Relaxed structures: P-3m1 CaCd2Sb2(0001) on P4mm BaTiO3(100)

5 cells of CaCd2Sb2(0001) on 6 of BaTiO3(100), with [1-100] along [001]; the film is strained by +2.3% and −0.1% in the plane and −0.6% along its normal. The learned potential PET-MAD placed the film on the substrate, for up to three pairs of terminations. DFT then relaxed up to 6 Å on each side of the interface, with the rest of the substrate held and the rest of the film rigid, and the same atoms of each slab alone.

The interface (30 Ba, 15 Ca, 30 Cd, 90 O, 30 Sb and 30 Ti atoms), relaxed in r2SCAN+rVV10:
225
Lattice="0 8.0758 0 -11.9285 -4.0379 0 0 0 53.76" pbc="T T F"
O -9.947 -2.07 6.809
O -9.947 1.968 6.809
O -5.971 1.968 6.809
O -1.995 1.968 6.809
O -5.971 6.006 6.809
O -1.995 6.006 6.809
Ba -11.919 -4.018 6.854
Ba -11.919 0.02 6.854
Ba -7.943 0.02 6.854
Ba -3.966 0.02 6.854
Ba -7.943 4.058 6.854
Ba -3.966 4.058 6.854
O -7.961 -2.058 8.72
Ti -9.925 -1.963 8.702
Ti -5.949 -1.963 8.702
O -9.943 -0.069 8.712
O -5.966 -0.069 8.712
O -1.99 -0.069 8.712
O -7.961 1.98 8.72
O -3.985 1.98 8.72
O -0.009 1.98 8.72
Ti -9.925 2.074 8.702
Ti -5.949 2.074 8.702
Ti -1.972 2.074 8.702
O -9.943 3.969 8.712
O -5.966 3.969 8.712
O -1.99 3.969 8.712
O -3.985 6.018 8.72
O -0.009 6.018 8.72
Ti -1.972 6.112 8.702
O -9.943 -2.065 10.749
O -9.943 1.973 10.749
O -5.966 1.972 10.749
O -1.99 1.972 10.749
O -5.966 6.01 10.749
O -1.99 6.01 10.749
Ba -11.925 -4.024 10.759
Ba -11.925 0.014 10.759
Ba -7.949 0.014 10.759
Ba -3.973 0.014 10.759
Ba -7.949 4.052 10.759
Ba -3.973 4.052 10.759
O -7.952 -2.063 12.719
Ti -9.94 -1.951 12.719
Ti -5.964 -1.951 12.719
O -9.94 -0.085 12.719
O -5.964 -0.085 12.719
O -1.988 -0.085 12.719
O -7.952 1.974 12.719
O -3.976 1.974 12.719
O 0 1.974 12.719
Ti -9.94 2.087 12.719
Ti -5.964 2.087 12.719
Ti -1.988 2.087 12.719
O -9.94 3.953 12.719
O -5.964 3.953 12.719
O -1.988 3.953 12.719
O -3.976 6.012 12.719
O 0 6.012 12.719
Ti -1.988 6.125 12.719
O -9.94 -2.063 14.708
Ba -7.952 0.013 14.708
Ba -3.976 0.013 14.708
Ba 0 0.013 14.708
O -9.94 1.974 14.708
O -5.964 1.974 14.708
O -1.988 1.974 14.708
Ba -7.952 4.051 14.708
Ba -3.976 4.051 14.708
Ba 0 4.051 14.708
O -5.964 6.012 14.708
O -1.988 6.012 14.708
O -7.952 -2.063 16.696
Ti -9.94 -1.951 16.696
Ti -5.964 -1.951 16.696
O -9.94 -0.085 16.696
O -5.964 -0.085 16.696
O -1.988 -0.085 16.696
O -7.952 1.974 16.696
O -3.976 1.974 16.696
O 0 1.974 16.696
Ti -9.94 2.087 16.696
Ti -5.964 2.087 16.696
Ti -1.988 2.087 16.696
O -9.94 3.953 16.696
O -5.964 3.953 16.696
O -1.988 3.953 16.696
O -3.976 6.012 16.696
O 0 6.012 16.696
Ti -1.988 6.125 16.696
O -9.94 -2.063 18.684
Ba -7.952 0.013 18.684
Ba -3.976 0.013 18.684
Ba 0 0.013 18.684
O -9.94 1.974 18.684
O -5.964 1.974 18.684
O -1.988 1.974 18.684
Ba -7.952 4.051 18.684
Ba -3.976 4.051 18.684
Ba 0 4.051 18.684
O -5.964 6.012 18.684
O -1.988 6.012 18.684
Ti -6.014 -1.945 20.64
Ti -2.048 6.132 20.641
O -11.894 -2.073 20.677
O -7.919 -2.075 20.667
Ti -9.982 -1.946 20.66
O -9.928 -0.102 20.671
O -5.952 -0.096 20.667
O -1.976 -0.094 20.672
O -11.893 1.962 20.665
O -7.909 1.968 20.671
O -3.93 1.968 20.681
Ti -10.011 2.094 20.661
Ti -6.029 2.097 20.664
Ti -2.033 2.095 20.657
O -9.931 3.942 20.678
O -5.95 3.94 20.677
O -1.974 3.935 20.677
O -3.941 6.001 20.66
O -9.918 1.945 22.648
O -5.929 5.999 22.625
O -1.961 5.985 22.614
O -9.906 -2.066 22.68
Ba -7.972 0.015 22.68
Ba -3.993 0.047 22.668
Ba -0.021 0.041 22.699
O -5.945 1.969 22.699
O -1.95 1.976 22.727
Ba -7.988 4.034 22.72
Ba -4.009 3.99 22.721
Ba -0.023 4.001 22.711
Ti -5.997 -1.925 24.492
O -3.92 5.99 24.462
O 0.001 5.99 24.498
Ti -2.099 6.131 24.472
O -7.821 -2.061 24.551
Ti -9.94 -1.924 24.615
O -1.985 -0.147 24.646
O -7.936 1.921 24.646
Ti -10.121 2.078 24.558
Ti -6.144 2.066 24.649
O -11.764 -2.136 24.75
O -9.858 -0.098 24.688
O -5.872 -0.114 24.652
Ti -2.072 2.073 24.68
O -9.963 3.88 24.661
O -5.986 3.915 24.718
O -1.945 3.929 24.73
O -3.884 1.895 24.756
Cd -4.077 0.28 26.588
Cd -11.398 -3.736 26.7
Cd -8.719 0.296 26.843
Cd -6.532 4.333 27.005
Cd -1.62 4.343 27.043
Sb -8.971 -2.406 27.627
Sb -6.371 1.625 27.711
Sb -1.759 1.628 27.711
Sb -11.127 1.674 27.674
Sb -4.09 5.724 27.695
Ca -11.223 -1.048 29.495
Ca -6.464 -1.042 29.49
Ca -8.852 3.005 29.499
Ca -4.073 2.994 29.521
Ca -1.689 7.043 29.484
Sb -11.236 -3.741 31.292
Sb -8.842 0.298 31.287
Sb -4.075 0.294 31.3
Sb -6.465 4.34 31.279
Sb -1.684 4.341 31.278
Cd -8.845 -2.414 32.269
Cd -11.231 1.624 32.269
Cd -6.459 1.624 32.269
Cd -1.688 1.624 32.269
Cd -4.074 5.662 32.269
Cd -11.23 -3.732 34.237
Cd -8.845 0.306 34.237
Cd -4.073 0.306 34.237
Cd -6.459 4.344 34.237
Cd -1.688 4.344 34.237
Sb -8.845 -2.401 35.238
Sb -11.23 1.637 35.238
Sb -6.459 1.637 35.238
Sb -1.688 1.637 35.238
Sb -4.073 5.675 35.238
Ca -11.23 -1.054 37.018
Ca -6.459 -1.054 37.018
Ca -8.845 2.984 37.018
Ca -4.073 2.984 37.018
Ca -1.687 7.022 37.018
Sb -11.23 -3.745 38.799
Sb -8.845 0.293 38.799
Sb -4.073 0.293 38.799
Sb -6.459 4.331 38.799
Sb -1.688 4.331 38.799
Cd -8.845 -2.414 39.8
Cd -11.231 1.624 39.8
Cd -6.459 1.624 39.8
Cd -1.688 1.624 39.8
Cd -4.074 5.662 39.8
Cd -11.23 -3.732 41.768
Cd -8.845 0.306 41.768
Cd -4.073 0.306 41.768
Cd -6.459 4.344 41.768
Cd -1.688 4.344 41.768
Sb -8.845 -2.401 42.769
Sb -11.23 1.637 42.769
Sb -6.459 1.637 42.769
Sb -1.688 1.637 42.769
Sb -4.073 5.675 42.769
Ca -11.229 -1.067 44.52
Ca -6.457 -1.067 44.52
Ca -8.843 2.97 44.52
Ca -4.072 2.97 44.52
Ca -1.686 7.008 44.52
Sb -11.233 -3.751 46.476
Sb -8.848 0.287 46.476
Sb -4.076 0.287 46.476
Sb -6.462 4.325 46.476
Sb -1.69 4.324 46.476
Cd -8.847 -2.426 46.986
Cd -11.233 1.612 46.986
Cd -6.461 1.612 46.986
Cd -1.69 1.612 46.986
Cd -4.075 5.65 46.986

The strained slab of P-3m1 CaCd2Sb2(0001) alone (15 Ca, 30 Cd and 30 Sb atoms), relaxed in r2SCAN+rVV10:
75
Lattice="0 8.0758 0 -11.9285 -4.0379 0 0 0 33.6" pbc="T T F"
Cd -11.233 -3.731 6.843
Cd -8.847 0.307 6.843
Cd -4.076 0.307 6.843
Cd -6.462 4.345 6.843
Cd -1.69 4.345 6.843
Sb -8.846 -2.412 7.354
Sb -11.232 1.626 7.354
Sb -6.46 1.626 7.354
Sb -1.689 1.626 7.354
Sb -4.075 5.664 7.354
Ca -11.232 -1.051 9.283
Ca -6.461 -1.051 9.283
Ca -8.847 2.987 9.283
Ca -4.075 2.987 9.283
Ca -1.689 7.025 9.283
Sb -11.232 -3.754 11.054
Sb -8.847 0.284 11.054
Sb -4.075 0.284 11.054
Sb -6.461 4.322 11.054
Sb -1.69 4.322 11.054
Cd -8.846 -2.429 12.041
Cd -11.231 1.608 12.041
Cd -6.46 1.608 12.041
Cd -1.689 1.608 12.041
Cd -4.074 5.646 12.041
Cd -11.231 -3.747 14.01
Cd -8.845 0.291 14.01
Cd -4.074 0.291 14.01
Cd -6.46 4.329 14.01
Cd -1.688 4.329 14.01
Sb -8.845 -2.417 15.011
Sb -11.231 1.621 15.011
Sb -6.46 1.621 15.011
Sb -1.688 1.621 15.011
Sb -4.074 5.659 15.011
Ca -11.231 -1.07 16.791
Ca -6.46 -1.07 16.791
Ca -8.845 2.968 16.791
Ca -4.074 2.968 16.791
Ca -1.688 7.006 16.791
Sb -11.231 -3.76 18.571
Sb -8.845 0.278 18.571
Sb -4.074 0.278 18.571
Sb -6.46 4.316 18.571
Sb -1.688 4.316 18.571
Cd -8.846 -2.429 19.572
Cd -11.231 1.608 19.572
Cd -6.46 1.608 19.572
Cd -1.689 1.608 19.572
Cd -4.074 5.646 19.572
Cd -11.231 -3.747 21.541
Cd -8.845 0.291 21.541
Cd -4.074 0.291 21.541
Cd -6.46 4.329 21.541
Cd -1.688 4.329 21.541
Sb -8.845 -2.417 22.542
Sb -11.231 1.621 22.542
Sb -6.46 1.621 22.542
Sb -1.688 1.621 22.542
Sb -4.074 5.659 22.542
Ca -11.23 -1.083 24.292
Ca -6.458 -1.083 24.292
Ca -8.844 2.955 24.292
Ca -4.073 2.955 24.292
Ca -1.687 6.993 24.292
Sb -11.234 -3.767 26.248
Sb -8.848 0.271 26.248
Sb -4.077 0.271 26.248
Sb -6.463 4.309 26.248
Sb -1.691 4.309 26.248
Cd -8.848 -2.442 26.759
Cd -11.233 1.597 26.759
Cd -6.462 1.597 26.759
Cd -1.691 1.597 26.759
Cd -4.076 5.634 26.759

The interface (30 Ba, 15 Ca, 30 Cd, 90 O, 30 Sb and 30 Ti atoms), relaxed in r2SCAN+rVV10:
225
Lattice="0 8.0758 0 -11.9285 -4.0379 0 0 0 53.76" pbc="T T F"
O -11.832 -2.109 6.568
O -7.856 -2.109 6.568
O -9.893 -0.151 6.59
O -5.917 -0.151 6.59
O -1.941 -0.151 6.59
O -11.832 1.929 6.568
O -7.856 1.929 6.568
O -3.88 1.929 6.568
O -9.893 3.887 6.59
O -5.917 3.887 6.59
O -1.941 3.887 6.59
O -3.88 5.967 6.568
Ti -10.016 -1.942 6.701
Ti -6.04 -1.942 6.701
Ti -10.016 2.096 6.701
Ti -6.04 2.096 6.701
Ti -2.064 2.096 6.701
Ti -2.064 6.134 6.701
Ba -7.971 0.009 8.501
Ba -3.995 0.009 8.501
Ba -0.019 0.009 8.501
Ba -7.971 4.047 8.501
Ba -3.995 4.047 8.501
Ba -0.019 4.047 8.501
O -9.918 -2.072 8.581
O -9.918 1.966 8.581
O -5.942 1.966 8.581
O -1.965 1.966 8.581
O -5.942 6.004 8.581
O -1.965 6.004 8.581
O -11.88 -2.076 10.568
O -7.904 -2.076 10.568
Ti -10.009 -1.937 10.586
Ti -6.033 -1.937 10.586
O -9.921 -0.103 10.571
O -5.945 -0.103 10.571
O -1.969 -0.103 10.571
O -11.88 1.962 10.568
O -7.904 1.962 10.568
O -3.928 1.962 10.568
Ti -10.009 2.101 10.586
Ti -6.033 2.101 10.586
Ti -2.057 2.101 10.586
O -9.921 3.935 10.571
O -5.945 3.935 10.571
O -1.969 3.935 10.571
O -3.928 6 10.568
Ti -2.057 6.139 10.586
O -9.94 -2.063 12.554
Ba -7.952 0.013 12.554
Ba -3.976 0.013 12.554
Ba 0 0.013 12.554
O -9.94 1.974 12.554
O -5.964 1.974 12.554
O -1.988 1.974 12.554
Ba -7.952 4.051 12.554
Ba -3.976 4.051 12.554
Ba 0 4.051 12.554
O -5.964 6.012 12.554
O -1.988 6.012 12.554
O -7.952 -2.063 14.542
Ti -9.94 -1.951 14.542
Ti -5.964 -1.951 14.542
O -9.94 -0.085 14.542
O -5.964 -0.085 14.542
O -1.988 -0.085 14.542
O -7.952 1.974 14.542
O -3.976 1.974 14.542
O 0 1.974 14.542
Ti -9.94 2.087 14.542
Ti -5.964 2.087 14.542
Ti -1.988 2.087 14.542
O -9.94 3.953 14.542
O -5.964 3.953 14.542
O -1.988 3.953 14.542
O -3.976 6.012 14.542
O 0 6.012 14.542
Ti -1.988 6.125 14.542
O -9.94 -2.063 16.53
Ba -7.952 0.013 16.53
Ba -3.976 0.013 16.53
Ba 0 0.013 16.53
O -9.94 1.974 16.53
O -5.964 1.974 16.53
O -1.988 1.974 16.53
Ba -7.952 4.051 16.53
Ba -3.976 4.051 16.53
Ba 0 4.051 16.53
O -5.964 6.012 16.53
O -1.988 6.012 16.53
O -7.952 -2.063 18.518
Ti -9.94 -1.951 18.518
Ti -5.964 -1.951 18.518
O -9.94 -0.085 18.518
O -5.964 -0.085 18.518
O -1.988 -0.085 18.518
O -7.952 1.974 18.518
O -3.976 1.974 18.518
O 0 1.974 18.518
Ti -9.94 2.087 18.518
Ti -5.964 2.087 18.518
Ti -1.988 2.087 18.518
O -9.94 3.953 18.518
O -5.964 3.953 18.518
O -1.988 3.953 18.518
O -3.976 6.012 18.518
O 0 6.012 18.518
Ti -1.988 6.125 18.518
O -9.931 -2.069 20.465
Ba -7.953 0.013 20.484
Ba -3.973 0.029 20.49
Ba -0.007 0.029 20.489
O -9.958 1.973 20.527
O -5.97 1.969 20.465
O -1.986 1.973 20.463
Ba -7.954 4.049 20.484
Ba -3.973 4.035 20.492
Ba -0.006 4.036 20.493
O -5.943 6.011 20.527
O -1.987 6.01 20.546
O -7.928 -2.051 22.488
O -11.926 -2.04 22.464
Ti -5.987 -1.971 22.492
Ti -9.975 -1.949 22.532
O -5.949 -0.097 22.499
O -1.986 -0.103 22.512
O -9.942 -0.049 22.517
O -7.964 1.988 22.489
O -3.971 1.999 22.464
Ti -9.94 2.068 22.492
Ti -5.95 2.09 22.534
O -9.953 3.942 22.498
O -5.959 3.99 22.517
O -1.985 3.994 22.549
Ti -2 6.105 22.512
O -11.92 1.964 22.584
Ti -1.997 2.097 22.551
O -3.968 6.001 22.584
Ba -11.922 -4.019 24.405
O -9.965 -2.09 24.356
Ba -7.94 0.011 24.362
Ba -3.989 0.019 24.405
O -5.93 1.949 24.357
O -1.985 1.941 24.366
Ba -7.973 4.049 24.364
Ba -11.916 0.003 24.473
Ba -3.995 4.039 24.475
O -9.867 1.982 24.558
O -6.031 6.018 24.557
O -1.984 6.034 24.577
Cd -6.469 -2.058 26.826
Cd -9.434 1.979 26.83
Cd -1.988 6.135 26.825
Cd -11.472 -1.982 27.664
Cd -4.435 2.055 27.665
Sb -9.006 -0.68 27.802
Sb -6.897 3.36 27.804
Sb -1.988 3.458 27.877
Sb -4.298 -0.71 27.982
Sb -11.605 3.329 27.981
Ca -6.839 0.663 29.733
Ca -9.066 4.701 29.734
Ca -1.988 0.65 29.799
Ca -11.522 0.727 29.79
Ca -4.384 4.764 29.792
Sb -11.521 -2.014 31.513
Sb -6.761 -2.008 31.549
Sb -9.145 2.029 31.549
Sb -4.385 2.023 31.513
Sb -1.989 6.059 31.565
Cd -9.145 -0.687 32.525
Cd -4.374 -0.687 32.525
Cd -11.531 3.351 32.525
Cd -6.759 3.351 32.525
Cd -1.988 3.351 32.525
Cd -11.53 -2.004 34.493
Cd -6.759 -2.004 34.493
Cd -9.145 2.034 34.493
Cd -4.373 2.034 34.493
Cd -1.988 6.072 34.493
Sb -9.145 -0.674 35.494
Sb -4.373 -0.674 35.494
Sb -11.53 3.364 35.494
Sb -6.759 3.364 35.494
Sb -1.988 3.364 35.494
Ca -11.53 0.673 37.274
Ca -6.759 0.673 37.274
Ca -1.987 0.673 37.274
Ca -9.145 4.711 37.274
Ca -4.373 4.711 37.274
Sb -11.53 -2.017 39.055
Sb -6.759 -2.018 39.055
Sb -9.145 2.02 39.055
Sb -4.373 2.02 39.055
Sb -1.988 6.058 39.055
Cd -9.145 -0.687 40.056
Cd -4.374 -0.687 40.056
Cd -11.531 3.351 40.056
Cd -6.759 3.351 40.056
Cd -1.988 3.351 40.056
Cd -11.53 -2.004 42.024
Cd -6.759 -2.004 42.024
Cd -9.145 2.034 42.024
Cd -4.373 2.034 42.024
Cd -1.988 6.072 42.024
Sb -9.145 -0.674 43.025
Sb -4.373 -0.674 43.025
Sb -11.53 3.364 43.025
Sb -6.759 3.364 43.025
Sb -1.988 3.364 43.025
Ca -11.529 0.66 44.776
Ca -6.758 0.66 44.776
Ca -1.986 0.66 44.776
Ca -9.143 4.698 44.776
Ca -4.372 4.698 44.776
Sb -11.533 -2.024 46.732
Sb -6.762 -2.024 46.732
Sb -9.148 2.014 46.732
Sb -4.376 2.014 46.732
Sb -1.991 6.052 46.732
Cd -9.147 -0.699 47.242
Cd -4.376 -0.699 47.242
Cd -11.533 3.339 47.242
Cd -6.761 3.339 47.242
Cd -1.99 3.339 47.242
